Relaxed structures from a DFT study of interstitial Na at the intrinsic stacking fault on (111) in ZnTe (F-43m)

They can include metastable forms and reference structures, such as a clean host or a free molecule. Learned potentials proposed many of the starting structures, and made any amorphous part.

A guest at one site (NaTe96Zn96, charge +1), relaxed in r2SCAN:
193
Lattice="12.9704 -7.4884 0 0 14.9769 0 0 0 28.2747" pbc="T T T"
Te 6.484 -3.742 2.618
Te 10.811 -3.744 2.624
Te 0.001 0.001 2.621
Te 4.325 0.001 2.621
Te 8.648 0 2.624
Te 2.163 3.742 2.618
Te 6.486 3.745 2.624
Te 10.812 3.746 2.618
Te 0.001 7.489 2.624
Te 4.325 7.49 2.624
Te 8.649 7.488 2.624
Te 2.163 11.233 2.621
Zn 8.645 -4.99 3.488
Zn 2.163 -1.248 3.487
Zn 6.486 -1.249 3.494
Zn 10.81 -1.248 3.497
Zn 0.003 2.496 3.494
Zn 4.323 2.496 3.494
Zn 8.652 2.499 3.488
Zn 2.163 6.237 3.488
Zn 6.487 6.241 3.497
Zn 10.811 6.24 3.494
Zn 0.001 9.987 3.494
Zn 4.325 9.987 3.494
Te 8.638 -4.986 6.141
Te 2.163 -1.248 6.147
Te 8.659 2.503 6.141
Te 2.163 6.228 6.141
Te 6.486 -1.25 6.151
Te 10.81 -1.248 6.152
Te 0.004 2.497 6.151
Te 4.323 2.497 6.151
Te 6.487 6.241 6.152
Te 10.811 6.239 6.151
Te 0 9.987 6.151
Te 4.326 9.987 6.151
Zn 10.801 -6.235 6.988
Zn 4.321 -2.493 7.015
Zn 8.65 -2.494 7.027
Zn 2.163 1.244 7.015
Zn 10.811 1.246 7.027
Zn 6.496 1.254 6.989
Zn -0.001 4.993 7.027
Zn 4.327 4.993 7.027
Zn 8.647 4.995 7.027
Zn 2.163 8.727 6.988
Zn 6.486 8.735 7.027
Zn 0.006 12.484 7.015
Te 10.736 -6.197 9.648
Te 6.561 1.291 9.648
Te 2.163 8.651 9.648
Te 4.324 -2.496 9.69
Te 8.637 -2.486 9.681
Te 12.969 -2.511 9.681
Te 2.163 1.248 9.69
Te 10.824 1.253 9.681
Te 4.328 4.978 9.681
Te 8.66 5.003 9.681
Te 6.472 8.742 9.681
Te 0.002 12.481 9.69
Zn 12.837 -7.41 10.526
Zn 4.46 0.078 10.525
Zn 2.163 11.077 10.525
Zn 6.496 -3.749 10.59
Zn 10.796 -3.716 10.581
Zn 8.68 -0.002 10.581
Zn 12.955 -0.026 10.581
Zn 10.801 3.739 10.59
Zn 2.163 3.756 10.59
Zn 6.501 3.772 10.581
Zn 4.342 7.463 10.581
Zn 8.617 7.487 10.581
Na 2.163 -1.248 11.707
Te 6.492 -3.747 13.239
Te 10.803 -3.73 13.233
Te 8.664 0 13.233
Te 12.963 -0.013 13.233
Te 10.804 3.741 13.239
Te 2.163 3.752 13.239
Te 6.494 3.759 13.233
Te 4.334 7.475 13.233
Te 8.632 7.488 13.233
Te 12.912 -7.453 13.251
Te 4.385 0.035 13.251
Te 2.163 11.163 13.251
Zn 4.345 -2.508 14.147
Zn 8.645 -2.489 14.148
Zn 12.967 -2.502 14.148
Zn 10.817 1.248 14.148
Zn 2.163 1.272 14.147
Zn 4.329 4.986 14.148
Zn 8.651 4.999 14.148
Zn 12.951 4.981 14.147
Zn 6.479 8.736 14.148
Zn 10.725 -6.191 14.171
Zn 6.572 1.298 14.171
Zn 2.163 8.638 14.171
Te 10.803 -6.236 16.801
Te 4.324 -2.495 16.784
Te 8.647 -2.493 16.79
Te 2.163 1.248 16.784
Te 10.813 1.249 16.79
Te 6.494 1.253 16.8
Te 0 4.99 16.79
Te 4.327 4.99 16.79
Te 8.65 4.996 16.79
Te 2.163 8.729 16.801
Te 6.484 8.737 16.79
Te 0.002 12.482 16.784
Zn 6.489 -3.745 17.681
Zn 10.807 -3.737 17.688
Zn 0.001 0.001 17.677
Zn 4.325 0.001 17.677
Zn 8.656 0 17.688
Zn 12.968 -0.005 17.688
Zn 2.163 3.747 17.681
Zn 10.808 3.744 17.681
Zn 6.49 3.752 17.688
Zn 4.329 7.483 17.688
Zn 8.641 7.488 17.688
Zn 2.163 11.233 17.677
Te 6.485 -3.743 20.317
Te 10.809 -3.742 20.323
Te 0.001 0.001 20.313
Te 4.326 0.001 20.313
Te 8.65 0.001 20.323
Te 2.163 3.743 20.317
Te 6.488 3.746 20.323
Te 10.812 3.746 20.318
Te 0.001 7.487 20.323
Te 4.325 7.487 20.323
Te 8.647 7.49 20.323
Te 2.163 11.232 20.313
Zn 8.646 -4.99 21.204
Zn 2.163 -1.247 21.196
Zn 6.487 -1.247 21.201
Zn 10.81 -1.247 21.207
Zn 0.001 2.497 21.201
Zn 4.326 2.497 21.201
Zn 8.65 2.498 21.204
Zn 2.163 6.239 21.204
Zn 6.487 6.241 21.207
Zn 10.81 6.242 21.201
Zn 0.002 9.985 21.201
Zn 4.325 9.985 21.201
Te 8.647 -4.991 23.845
Te 2.163 -1.247 23.838
Te 6.486 -1.247 23.843
Te 10.81 -1.247 23.848
Te 0.001 2.496 23.843
Te 4.325 2.496 23.843
Te 8.649 2.497 23.845
Te 2.163 6.24 23.845
Te 6.487 6.241 23.848
Te 10.81 6.242 23.843
Te 0.002 9.985 23.843
Te 4.324 9.985 23.843
Zn 10.81 -6.239 24.724
Zn 4.324 -2.495 24.721
Zn 8.648 -2.495 24.725
Zn 2.163 1.248 24.721
Zn 6.487 1.249 24.724
Zn 10.811 1.249 24.725
Zn 0.001 4.992 24.725
Zn 4.325 4.992 24.725
Zn 8.649 4.993 24.725
Zn 2.163 8.737 24.724
Zn 6.486 8.738 24.725
Zn 0.002 12.482 24.721
Te 10.81 -6.24 27.37
Te 4.324 -2.495 27.367
Te 8.648 -2.496 27.371
Te 2.163 1.247 27.367
Te 6.487 1.249 27.37
Te 10.81 1.249 27.371
Te 0.001 4.993 27.371
Te 4.325 4.993 27.371
Te 8.648 4.993 27.371
Te 2.163 8.737 27.37
Te 6.487 8.737 27.371
Te 0.003 12.482 27.367
Zn 6.485 -3.743 28.242
Zn 10.811 -3.744 28.247
Zn 0.001 0.001 28.244
Zn 4.325 0.001 28.244
Zn 8.648 0 28.247
Zn 2.163 3.743 28.242
Zn 6.486 3.745 28.247
Zn 10.812 3.746 28.242
Zn 0.001 7.489 28.247
Zn 4.325 7.489 28.247
Zn 8.649 7.489 28.247
Zn 2.163 11.233 28.244

A guest at one site (NaTe96Zn96, charge +1), relaxed in r2SCAN:
193
Lattice="12.9704 -7.4884 0 0 14.9769 0 0 0 28.2747" pbc="T T T"
Te 6.49 -3.748 2.627
Te 10.813 -3.747 2.625
Te 0.005 -0.004 2.625
Te 4.326 -0.002 2.621
Te 8.652 -0.003 2.627
Te 2.167 3.741 2.625
Te 6.49 3.74 2.627
Te 10.813 3.741 2.627
Te 0.005 7.482 2.621
Te 4.327 7.485 2.627
Te 8.654 7.486 2.621
Te 2.167 11.23 2.627
Zn 8.653 -4.997 3.498
Zn 10.815 -1.252 3.498
Zn 2.167 -1.25 3.498
Zn 6.487 -1.25 3.492
Zn 0.005 2.493 3.49
Zn 4.327 2.492 3.498
Zn 8.652 2.493 3.5
Zn 2.165 6.237 3.498
Zn 6.493 6.239 3.492
Zn 10.813 6.239 3.498
Zn 0.005 9.977 3.492
Zn 4.328 9.981 3.5
Te 6.479 -1.245 6.145
Te 6.5 6.243 6.145
Te 0.005 9.969 6.145
Te 10.816 -1.252 6.155
Te 2.167 -1.25 6.155
Te 0.005 2.493 6.15
Te 4.327 2.491 6.155
Te 8.651 2.493 6.156
Te 2.164 6.237 6.155
Te 10.812 6.239 6.155
Te 4.328 9.981 6.156
Te 8.653 9.979 6.155
Zn 10.818 -6.241 7.019
Zn 8.643 -2.495 6.992
Zn 2.162 1.247 7.019
Zn 6.491 1.246 7.03
Zn 10.811 1.245 7.03
Zn 0.005 4.984 7.019
Zn 4.337 4.994 6.992
Zn 8.652 4.986 7.03
Zn 2.169 8.734 7.03
Zn 6.488 8.735 7.03
Zn 0.005 12.467 6.992
Zn 4.327 12.475 7.03
Te 10.814 -6.244 9.694
Te 8.578 -2.457 9.652
Te 2.166 1.245 9.694
Te 10.81 1.229 9.685
Te 6.479 1.254 9.685
Te 0.005 4.988 9.694
Te 4.402 5.031 9.652
Te 8.666 4.993 9.685
Te 2.17 8.718 9.685
Te 6.501 8.743 9.685
Te 0.005 12.392 9.652
Te 4.314 12.482 9.685
Zn 10.678 -3.67 10.529
Zn 2.302 3.818 10.529
Zn 0.005 14.817 10.529
Zn 4.338 -0.009 10.593
Zn 8.638 0.024 10.584
Zn 6.521 3.739 10.584
Zn 10.796 3.715 10.584
Zn 0.005 7.496 10.593
Zn 4.342 7.513 10.584
Zn 8.642 7.479 10.593
Zn 2.184 11.203 10.584
Zn 6.459 11.227 10.584
Na 0.005 2.492 11.711
Te 4.334 -0.007 13.242
Te 8.645 0.01 13.237
Te 6.506 3.739 13.237
Te 10.805 3.727 13.237
Te 0.005 7.491 13.242
Te 4.335 7.499 13.237
Te 8.646 7.481 13.242
Te 2.175 11.215 13.237
Te 6.474 11.228 13.237
Te 10.753 -3.713 13.255
Te 2.227 3.775 13.255
Te 0.005 14.904 13.255
Zn 8.566 -2.451 14.175
Zn 2.187 1.232 14.151
Zn 10.809 1.238 14.151
Zn 6.487 1.251 14.151
Zn 0.005 5.012 14.151
Zn 4.414 5.038 14.175
Zn 8.659 4.988 14.151
Zn 2.171 8.726 14.151
Zn 6.493 8.739 14.151
Zn 10.793 8.721 14.151
Zn 0.005 12.378 14.175
Zn 4.321 12.476 14.151
Te 10.814 -6.244 16.788
Te 8.645 -2.496 16.804
Te 2.166 1.245 16.788
Te 6.489 1.247 16.794
Te 10.812 1.242 16.794
Te 0.005 4.988 16.788
Te 4.335 4.993 16.804
Te 8.655 4.989 16.794
Te 2.168 8.73 16.794
Te 6.492 8.736 16.794
Te 0.005 12.469 16.804
Te 4.325 12.477 16.794
Zn 10.814 -3.748 17.681
Zn 0.005 -0.004 17.681
Zn 4.331 -0.005 17.685
Zn 8.649 0.003 17.691
Zn 2.167 3.741 17.681
Zn 6.498 3.74 17.691
Zn 10.809 3.735 17.691
Zn 0.005 7.487 17.685
Zn 4.332 7.492 17.691
Zn 8.65 7.484 17.685
Zn 2.171 11.223 17.691
Zn 6.483 11.228 17.691
Te 6.489 -3.747 20.326
Te 10.813 -3.747 20.317
Te 4.327 -0.003 20.321
Te 8.651 -0.003 20.326
Te 2.168 3.741 20.317
Te 6.492 3.741 20.326
Te 10.813 3.739 20.326
Te 0.005 7.483 20.321
Te 4.33 7.486 20.326
Te 8.654 7.486 20.321
Te 2.167 11.227 20.326
Te 0.005 14.972 20.317
Zn 8.652 -4.995 21.205
Zn 2.167 -1.252 21.205
Zn 6.488 -1.251 21.207
Zn 10.813 -1.252 21.205
Zn 0.005 2.492 21.2
Zn 4.329 2.493 21.205
Zn 8.652 2.492 21.211
Zn 2.167 6.237 21.205
Zn 6.492 6.238 21.207
Zn 10.814 6.236 21.205
Zn 0.005 9.979 21.207
Zn 4.329 9.981 21.211
Te 8.652 -4.995 23.847
Te 2.166 -1.252 23.847
Te 6.489 -1.251 23.849
Te 10.813 -1.252 23.847
Te 0.005 2.493 23.842
Te 4.328 2.493 23.847
Te 2.167 6.236 23.847
Te 6.491 6.237 23.849
Te 10.814 6.237 23.847
Te 0.005 9.98 23.849
Te 8.652 2.493 23.852
Te 4.328 9.981 23.852
Zn 10.815 -6.243 24.725
Zn 4.328 -2.499 24.729
Zn 8.651 -2.499 24.727
Zn 2.166 1.245 24.725
Zn 6.49 1.245 24.729
Zn 10.814 1.244 24.729
Zn 0.005 4.988 24.725
Zn 4.329 4.989 24.727
Zn 8.653 4.989 24.729
Zn 2.167 8.732 24.729
Zn 6.491 8.734 24.729
Zn 0.005 12.477 24.727
Te 10.815 -6.243 27.371
Te 4.328 -2.5 27.375
Te 8.651 -2.499 27.374
Te 2.165 1.245 27.371
Te 6.49 1.245 27.375
Te 10.813 1.245 27.375
Te 0.005 4.988 27.371
Te 4.329 4.989 27.374
Te 8.652 4.989 27.375
Te 2.167 8.733 27.375
Te 6.49 8.733 27.375
Te 0.005 12.477 27.374
Zn 10.813 -3.747 28.248
Zn 0.005 -0.004 28.248
Zn 4.327 -0.002 28.246
Zn 2.167 3.741 28.248
Zn 0.005 7.483 28.246
Zn 8.653 7.486 28.246
Zn 6.49 -3.748 28.251
Zn 8.652 -0.003 28.251
Zn 6.49 3.741 28.251
Zn 10.813 3.741 28.251
Zn 4.328 7.485 28.251
Zn 2.167 11.23 28.251

A guest at one site (NaTe96Zn96, charge +1), relaxed in r2SCAN:
193
Lattice="12.9704 -7.4884 0 0 14.9769 0 0 0 28.2747" pbc="T T T"
Na 2.161 1.248 1.744
Te 10.796 -3.738 2.627
Te 8.674 -0.001 2.625
Te 12.956 0.024 2.625
Te 10.793 3.72 2.625
Te 6.496 3.751 2.627
Te 4.336 7.512 2.626
Te 8.619 7.487 2.625
Te 2.161 11.219 2.627
Te 6.499 11.209 2.625
Te 4.44 -0.068 2.679
Te 2.161 3.879 2.68
Te 12.853 7.42 2.679
Zn 10.823 -1.248 3.536
Zn 8.639 2.483 3.535
Zn 12.962 2.508 3.535
Zn 6.47 6.241 3.536
Zn 4.331 9.997 3.535
Zn 8.653 9.971 3.536
Zn 12.921 -4.965 3.565
Zn 6.627 -1.331 3.585
Zn 4.371 2.523 3.565
Zn 10.665 6.158 3.585
Zn 2.161 6.405 3.585
Zn 2.161 13.673 3.565
Te 12.968 -4.991 6.187
Te 6.497 -1.255 6.199
Te 10.809 -1.247 6.172
Te 4.325 2.497 6.187
Te 8.647 2.495 6.171
Te 12.969 2.496 6.171
Te 6.484 6.241 6.172
Te 10.796 6.234 6.199
Te 2.161 6.254 6.199
Te 4.324 9.985 6.171
Te 8.646 9.983 6.172
Te 2.161 13.727 6.187
Zn 8.661 -2.505 7.077
Zn 12.963 -2.489 7.068
Zn 2.161 1.248 7.069
Zn 10.808 1.248 7.062
Zn 6.495 1.25 7.068
Zn 4.329 5 7.068
Zn 8.632 4.984 7.077
Zn 12.967 4.983 7.067
Zn 6.484 8.737 7.062
Zn 10.799 8.739 7.068
Zn 2.161 8.754 7.077
Zn 4.326 12.472 7.068
Te 10.807 -6.24 9.703
Te 4.324 -2.496 9.703
Te 8.651 -2.498 9.709
Te 2.161 1.249 9.703
Te 6.486 1.248 9.703
Te 10.808 1.249 9.698
Te 0 4.994 9.703
Te 4.323 4.994 9.703
Te 8.642 4.99 9.709
Te 12.969 4.993 9.703
Te 2.161 8.742 9.709
Te 6.485 8.737 9.698
Zn 12.969 -7.489 10.59
Zn 6.486 -3.745 10.59
Zn 10.811 -3.745 10.595
Zn 4.324 0 10.59
Zn 8.649 0.001 10.59
Zn 12.969 0.003 10.59
Zn 2.161 3.746 10.591
Zn 6.482 3.743 10.595
Zn 10.807 3.743 10.59
Zn 4.324 7.491 10.59
Zn 8.644 7.489 10.59
Zn 2.161 11.237 10.595
Te 6.484 -3.744 13.239
Te 10.809 -3.744 13.242
Te -0.001 0.001 13.239
Te 4.323 0.001 13.239
Te 8.647 0.001 13.239
Te 12.969 0.001 13.239
Te 2.161 3.745 13.239
Te 6.484 3.745 13.242
Te 10.808 3.744 13.239
Te 4.324 7.489 13.239
Te 8.646 7.49 13.239
Te 2.161 11.234 13.242
Zn 10.808 -6.241 14.128
Zn 4.324 -2.495 14.128
Zn 8.645 -2.495 14.126
Zn 2.161 1.249 14.128
Zn 6.485 1.248 14.128
Zn 10.808 1.249 14.129
Zn 0 4.994 14.129
Zn 4.322 4.994 14.129
Zn 8.647 4.994 14.126
Zn 12.969 4.993 14.128
Zn 2.161 8.736 14.126
Zn 6.485 8.737 14.129
Te 10.808 -6.24 16.78
Te 4.323 -2.496 16.779
Te 8.644 -2.494 16.778
Te 2.161 1.249 16.78
Te 6.485 1.249 16.78
Te 10.808 1.249 16.781
Te -0.001 4.993 16.78
Te 4.323 4.993 16.78
Te 8.649 4.995 16.778
Te 2.161 8.734 16.778
Te 6.485 8.737 16.781
Te -0.001 12.481 16.779
Zn 6.484 -3.744 17.66
Zn 10.805 -3.742 17.654
Zn -0.001 0 17.657
Zn 4.324 0 17.657
Zn 8.647 0.001 17.66
Zn 2.161 3.746 17.657
Zn 6.488 3.747 17.654
Zn 10.809 3.745 17.66
Zn -0.001 7.489 17.661
Zn 4.323 7.489 17.661
Zn 8.647 7.49 17.66
Zn 2.161 11.23 17.653
Te 6.483 -3.744 20.308
Te 10.8 -3.74 20.3
Te 4.324 0 20.304
Te 8.646 0.001 20.308
Te 2.161 3.746 20.305
Te 6.492 3.749 20.3
Te 10.809 3.744 20.308
Te -0.001 7.488 20.308
Te 4.323 7.488 20.308
Te 8.647 7.49 20.308
Te 12.968 7.488 20.304
Te 2.161 11.224 20.3
Zn 8.644 -4.992 21.18
Zn 12.961 -4.987 21.159
Zn 6.485 -1.248 21.179
Zn 10.807 -1.246 21.18
Zn 4.331 2.501 21.159
Zn 8.648 2.496 21.18
Zn 12.969 2.495 21.18
Zn 2.161 6.241 21.179
Zn 6.485 6.242 21.18
Zn 10.807 6.24 21.179
Zn 4.323 9.983 21.18
Zn 2.161 13.72 21.158
Te 12.948 -4.98 23.813
Te 6.487 -1.25 23.834
Te 10.806 -1.247 23.834
Te 4.344 2.508 23.813
Te 8.649 2.497 23.833
Te 12.969 2.493 23.833
Te 2.161 6.244 23.834
Te 6.486 6.242 23.834
Te 10.805 6.238 23.833
Te 4.323 9.982 23.833
Te 8.643 9.985 23.834
Te 2.161 13.704 23.813
Zn 2.161 1.248 24.535
Zn 4.332 -2.501 24.703
Zn 8.649 -2.498 24.71
Zn 6.493 1.242 24.704
Zn 10.808 1.248 24.711
Zn 0 5.002 24.704
Zn 4.322 5.002 24.704
Zn 8.643 4.99 24.71
Zn 12.96 4.987 24.703
Zn 2.161 8.74 24.71
Zn 6.484 8.736 24.711
Zn 10.799 8.731 24.704
Te 2.161 1.248 27.226
Te 8.648 -2.498 27.365
Te 12.955 -2.486 27.361
Te 10.808 1.248 27.365
Te 6.501 1.254 27.361
Te 4.337 5.003 27.361
Te 8.644 4.991 27.365
Te 12.967 4.974 27.361
Te 2.161 8.738 27.365
Te 6.484 8.736 27.365
Te 10.791 8.742 27.361
Te 4.325 12.462 27.361
Zn 6.496 -3.749 28.248
Zn 4.375 -0.031 28.212
Zn 8.656 -0.008 28.248
Zn 10.797 3.739 28.248
Zn 2.161 3.804 28.212
Zn 0.001 7.5 28.248
Zn 4.321 7.5 28.248
Zn 8.636 7.48 28.248
Zn 12.917 7.458 28.212
Zn 10.803 -3.742 28.253
Zn 6.489 3.747 28.252
Zn 2.161 11.227 28.252

A guest at one site (NaTe96Zn96, charge +1), relaxed in r2SCAN:
193
Lattice="12.9704 -7.4884 0 0 14.9769 0 0 0 28.2747" pbc="T T T"
Zn 8.667 -0.012 -0.003
Zn 4.323 7.512 -0.002
Zn 12.949 7.477 -0.003
Na 4.323 2.496 0.87
Te 10.805 -3.743 2.635
Te 4.323 -0.022 2.646
Te 8.653 -0.004 2.636
Te 12.967 0.002 2.635
Te 10.812 3.745 2.635
Te 2.142 3.755 2.646
Te 6.504 3.755 2.647
Te 4.323 7.496 2.636
Te 8.649 7.491 2.635
Te 12.963 7.485 2.636
Te 2.16 11.229 2.635
Te 6.486 11.229 2.635
Zn 8.647 -4.992 3.532
Zn 12.945 -5.008 3.534
Zn 6.511 -1.262 3.534
Zn 10.815 -1.252 3.532
Zn 8.672 2.48 3.535
Zn 10.802 6.237 3.532
Zn 2.163 6.27 3.534
Zn 6.484 6.271 3.534
Zn 0 9.985 3.532
Zn 4.323 9.992 3.532
Zn 2.135 13.715 3.534
Zn 4.323 2.496 3.702
Te 8.647 -4.993 6.169
Te 12.966 -4.991 6.17
Te 6.486 -1.252 6.17
Te 10.808 -1.248 6.169
Te 8.651 2.497 6.17
Te 2.158 6.243 6.17
Te 6.488 6.243 6.17
Te 10.808 6.24 6.169
Te 0 9.984 6.169
Te 4.323 9.985 6.169
Te 2.16 13.725 6.17
Te 4.323 2.496 6.27
Zn 8.651 -2.499 7.058
Zn 12.967 -2.495 7.06
Zn 2.129 1.229 7.079
Zn 6.517 1.229 7.079
Zn 10.813 1.246 7.059
Zn 4.323 5.029 7.079
Zn 8.65 4.994 7.06
Zn 12.966 4.989 7.058
Zn 2.161 8.741 7.059
Zn 6.485 8.741 7.059
Zn 10.804 8.734 7.059
Zn 4.323 12.477 7.06
Te 10.808 -6.241 9.696
Te 4.323 -2.497 9.697
Te 8.647 -2.497 9.696
Te 2.156 1.245 9.711
Te 6.491 1.245 9.711
Te 10.809 1.247 9.696
Te -0.001 4.993 9.697
Te 4.323 4.999 9.711
Te 8.647 4.992 9.697
Te 2.162 8.737 9.696
Te 6.485 8.737 9.697
Te -0.001 12.48 9.696
Zn 6.486 -3.744 10.585
Zn 10.808 -3.746 10.585
Zn 4.323 -0.004 10.588
Zn 8.654 -0.004 10.593
Zn 2.158 3.746 10.589
Zn 6.488 3.746 10.589
Zn 10.809 3.743 10.585
Zn 0.001 7.489 10.585
Zn 4.323 7.497 10.593
Zn 8.646 7.489 10.585
Zn 12.963 7.484 10.593
Zn 2.16 11.233 10.585
Te 6.485 -3.744 13.236
Te 10.809 -3.745 13.236
Te 4.323 -0.001 13.238
Te 8.648 -0.001 13.241
Te 2.161 3.744 13.239
Te 6.485 3.744 13.238
Te 10.808 3.744 13.236
Te 0 7.488 13.236
Te 4.323 7.491 13.241
Te 8.646 7.488 13.236
Te 12.968 7.487 13.241
Te 2.161 11.233 13.236
Zn 10.806 -6.24 14.126
Zn 8.647 -2.498 14.126
Zn 12.969 -2.496 14.126
Zn 2.161 1.248 14.125
Zn 6.485 1.248 14.125
Zn 10.81 1.248 14.126
Zn 4.323 4.992 14.125
Zn 8.647 4.993 14.126
Zn 2.16 8.738 14.126
Zn 6.486 8.738 14.126
Zn -0.001 12.479 14.126
Zn 4.323 12.479 14.126
Te 10.808 -6.24 16.779
Te 4.323 -2.497 16.779
Te 8.647 -2.497 16.779
Te 2.162 1.248 16.778
Te 6.484 1.248 16.778
Te 10.809 1.248 16.779
Te -0.001 4.993 16.78
Te 4.323 4.992 16.778
Te 8.648 4.993 16.78
Te 2.161 8.737 16.78
Te 6.486 8.737 16.779
Te 0 12.48 16.779
Zn 6.485 -3.744 17.659
Zn 10.808 -3.745 17.659
Zn 0 0 17.654
Zn 4.323 -0.001 17.656
Zn 8.646 0 17.654
Zn 2.161 3.745 17.657
Zn 6.486 3.745 17.657
Zn 10.809 3.744 17.659
Zn 0 7.489 17.659
Zn 4.323 7.488 17.654
Zn 8.647 7.489 17.659
Zn 2.161 11.233 17.659
Te 6.485 -3.745 20.308
Te 10.808 -3.744 20.308
Te 0.002 0.001 20.303
Te 4.323 -0.001 20.306
Te 8.644 0.001 20.302
Te 2.16 3.745 20.306
Te 6.486 3.745 20.306
Te 10.809 3.744 20.308
Te -0.001 7.489 20.308
Te 4.323 7.486 20.303
Te 8.647 7.489 20.308
Te 2.161 11.232 20.308
Zn 8.647 -4.992 21.181
Zn 2.161 -1.248 21.176
Zn 6.486 -1.248 21.176
Zn 10.805 -1.246 21.172
Zn -0.001 2.496 21.176
Zn 4.323 2.496 21.169
Zn 8.647 2.496 21.176
Zn 2.162 6.241 21.176
Zn 6.485 6.241 21.176
Zn 10.812 6.242 21.172
Zn 0 9.985 21.181
Zn 4.323 9.98 21.172
Te 8.647 -4.992 23.836
Te 12.968 -4.993 23.832
Te 6.486 -1.25 23.832
Te 10.797 -1.242 23.826
Te 4.323 2.496 23.828
Te 8.649 2.495 23.832
Te 2.161 6.242 23.832
Te 6.485 6.242 23.832
Te 10.819 6.247 23.826
Te 0 9.985 23.836
Te 4.323 9.972 23.826
Te 2.16 13.727 23.832
Zn 10.806 -6.239 24.712
Zn 8.647 -2.499 24.712
Zn 12.961 -2.491 24.673
Zn 2.163 1.248 24.686
Zn 6.484 1.249 24.685
Zn 10.812 1.249 24.712
Zn 4.323 4.991 24.686
Zn 8.656 4.997 24.673
Zn 2.159 8.738 24.712
Zn 6.488 8.738 24.712
Zn 0 12.477 24.712
Zn 4.323 12.47 24.672
Te 12.887 -2.448 27.334
Te 8.73 5.04 27.334
Te 4.323 12.385 27.334
Te 10.815 -6.231 27.367
Te 8.635 -2.495 27.367
Te 2.146 1.239 27.357
Te 6.5 1.239 27.356
Te 10.801 1.258 27.367
Te 4.324 5.01 27.357
Te 2.157 8.725 27.367
Te 6.489 8.725 27.367
Te 0.012 12.482 27.367
Zn 4.323 -0.171 28.198
Zn 2.014 3.83 28.198
Zn 6.633 3.829 28.199
Zn 10.775 -3.752 28.271
Zn 12.959 0.032 28.271
Zn 10.842 3.737 28.271
Zn 8.657 7.521 28.271
Zn 2.139 11.207 28.271
Zn 6.508 11.208 28.271
